Relaxed structures: P63/mmc WS2(0001) on Pbcm PbO(100)

6 cells of WS2(0001) on 2 of PbO(100), with [1-100] along [010]; the film is strained by +0.3% and −0.6% in the plane and +0.6% along its normal. The learned potential PET-MAD placed the film on the substrate, for up to three pairs of terminations. DFT then relaxed up to 6 Å on each side of the interface, with the rest of the substrate held and the rest of the film rigid, and the same atoms of each slab alone.

The interface (32 O, 32 Pb, 48 S and 24 W atoms), relaxed in r2SCAN+rVV10:
136
Lattice="0 5.5022 0 -9.448 0 0 0 0 60.48" pbc="T T F"
Pb -5.893 2.788 7.458
Pb -1.169 2.788 7.458
Pb -8.255 5.42 7.456
Pb -3.531 5.42 7.456
O -8.254 3.232 8.022
O -3.53 3.232 8.022
O -5.893 4.978 8.02
O -1.169 4.978 8.02
O -8.256 0.485 9.612
O -3.532 0.485 9.612
O -5.891 2.225 9.614
O -1.167 2.225 9.614
Pb -5.891 0.038 10.176
Pb -1.167 0.038 10.176
Pb -8.252 2.67 10.179
Pb -3.528 2.67 10.179
Pb -5.905 2.809 13.388
Pb -1.181 2.809 13.388
Pb -8.267 5.444 13.388
Pb -3.543 5.444 13.388
O -8.267 3.254 13.958
O -3.543 3.254 13.958
O -5.905 4.999 13.958
O -1.181 4.999 13.958
O -8.267 0.503 15.549
O -3.543 0.503 15.549
O -5.905 2.248 15.549
O -1.181 2.248 15.549
Pb -5.905 0.058 16.119
Pb -1.181 0.058 16.119
Pb -8.267 2.693 16.119
Pb -3.543 2.693 16.119
Pb -5.905 2.809 19.303
Pb -1.181 2.809 19.303
Pb -8.267 5.444 19.303
Pb -3.543 5.444 19.303
O -8.267 3.254 19.873
O -3.543 3.254 19.873
O -5.905 4.999 19.873
O -1.181 4.999 19.873
O -8.267 0.503 21.464
O -3.543 0.503 21.464
O -5.905 2.248 21.464
O -1.181 2.248 21.464
Pb -5.905 0.058 22.034
Pb -1.181 0.058 22.034
Pb -8.267 2.693 22.034
Pb -3.543 2.693 22.034
Pb -3.551 0.001 25.242
Pb -5.912 2.868 25.245
Pb -1.189 2.871 25.244
Pb -8.274 5.496 25.246
O -8.276 3.314 25.813
O -3.553 3.321 25.806
O -5.913 5.052 25.809
O -1.192 5.054 25.81
O -8.276 0.554 27.402
O -3.554 0.572 27.398
O -5.913 2.305 27.402
O -1.192 2.31 27.401
Pb -5.91 0.115 27.963
Pb -1.193 0.122 27.963
Pb -8.275 2.741 27.965
Pb -3.552 2.764 27.963
S -3.38 1.439 31.278
S -0.23 1.449 31.279
S -6.532 1.453 31.281
S -8.104 4.209 31.285
S -4.953 4.193 31.281
S -1.808 4.189 31.28
W -8.104 0.532 32.849
W -4.956 0.524 32.845
W -1.805 0.522 32.845
W -6.53 3.283 32.848
W -3.381 3.274 32.848
W -0.231 3.28 32.847
S -6.528 1.45 34.412
S -3.38 1.441 34.41
S -0.233 1.448 34.412
S -8.105 4.202 34.415
S -4.954 4.198 34.413
S -1.806 4.196 34.413
S -8.111 0.519 37.531
S -4.962 0.519 37.531
S -1.813 0.519 37.531
S -6.537 3.27 37.531
S -3.387 3.27 37.531
S -0.238 3.27 37.531
W -6.537 1.438 39.095
W -3.388 1.438 39.095
W -0.238 1.438 39.095
W -8.111 4.189 39.095
W -4.962 4.189 39.095
W -1.813 4.189 39.095
S -8.111 0.519 40.659
S -4.962 0.519 40.659
S -1.813 0.519 40.659
S -6.537 3.27 40.659
S -3.387 3.27 40.659
S -0.238 3.27 40.659
S -6.539 1.438 43.779
S -3.389 1.438 43.779
S -0.24 1.438 43.779
S -8.113 4.189 43.779
S -4.964 4.189 43.779
S -1.815 4.189 43.779
W -8.113 0.519 45.343
W -4.964 0.519 45.343
W -1.815 0.519 45.343
W -6.539 3.27 45.343
W -3.389 3.27 45.343
W -0.24 3.27 45.343
S -6.539 1.438 46.907
S -3.389 1.438 46.907
S -0.24 1.438 46.907
S -8.113 4.189 46.907
S -4.964 4.189 46.907
S -1.815 4.189 46.907
S -8.115 0.522 49.959
S -4.966 0.522 49.959
S -1.817 0.522 49.959
S -6.541 3.273 49.959
S -3.391 3.273 49.959
S -0.242 3.273 49.959
W -6.541 1.44 51.522
W -3.392 1.44 51.522
W -0.243 1.44 51.522
W -8.116 4.191 51.522
W -4.967 4.191 51.522
W -1.817 4.191 51.522
S -8.114 0.522 53.085
S -4.965 0.522 53.085
S -1.816 0.522 53.085
S -6.539 3.273 53.085
S -3.39 3.273 53.085
S -0.241 3.273 53.085

The strained slab of P63/mmc WS2(0001) alone (48 S and 24 W atoms), relaxed in r2SCAN+rVV10:
72
Lattice="0 5.5022 0 -9.448 0 0 0 0 35.84" pbc="T T F"
S -6.54 1.454 7.054
S -3.39 1.454 7.054
S -0.242 1.454 7.054
S -8.115 4.205 7.054
S -4.966 4.205 7.054
S -1.815 4.205 7.054
W -8.116 0.534 8.617
W -4.966 0.534 8.617
W -1.817 0.534 8.617
W -6.541 3.286 8.617
W -3.392 3.285 8.617
W -0.242 3.285 8.618
S -6.541 1.455 10.181
S -3.391 1.454 10.181
S -0.243 1.454 10.181
S -8.116 4.206 10.181
S -4.965 4.206 10.181
S -1.817 4.206 10.181
S -8.118 0.536 13.233
S -4.968 0.536 13.233
S -1.819 0.536 13.233
S -6.543 3.287 13.233
S -3.394 3.287 13.233
S -0.244 3.287 13.233
W -6.543 1.455 14.797
W -3.394 1.455 14.797
W -0.245 1.455 14.797
W -8.118 4.206 14.797
W -4.969 4.206 14.797
W -1.819 4.206 14.797
S -8.118 0.536 16.36
S -4.968 0.536 16.36
S -1.819 0.536 16.36
S -6.543 3.287 16.36
S -3.394 3.287 16.36
S -0.244 3.287 16.36
S -6.545 1.455 19.481
S -3.396 1.455 19.481
S -0.247 1.455 19.481
S -8.12 4.206 19.481
S -4.971 4.206 19.481
S -1.821 4.206 19.481
W -8.12 0.536 21.044
W -4.971 0.536 21.044
W -1.821 0.536 21.044
W -6.545 3.287 21.044
W -3.396 3.287 21.044
W -0.247 3.287 21.044
S -6.545 1.455 22.608
S -3.396 1.455 22.608
S -0.247 1.455 22.608
S -8.12 4.206 22.608
S -4.971 4.206 22.608
S -1.821 4.206 22.608
S -8.122 0.539 25.66
S -4.973 0.539 25.66
S -1.823 0.539 25.66
S -6.547 3.29 25.66
S -3.398 3.29 25.66
S -0.248 3.29 25.66
W -6.548 1.457 27.224
W -3.398 1.457 27.224
W -0.249 1.457 27.224
W -8.122 4.208 27.224
W -4.973 4.208 27.224
W -1.824 4.208 27.224
S -8.121 0.539 28.786
S -4.971 0.539 28.786
S -1.822 0.539 28.786
S -6.546 3.29 28.786
S -3.397 3.29 28.786
S -0.247 3.29 28.786
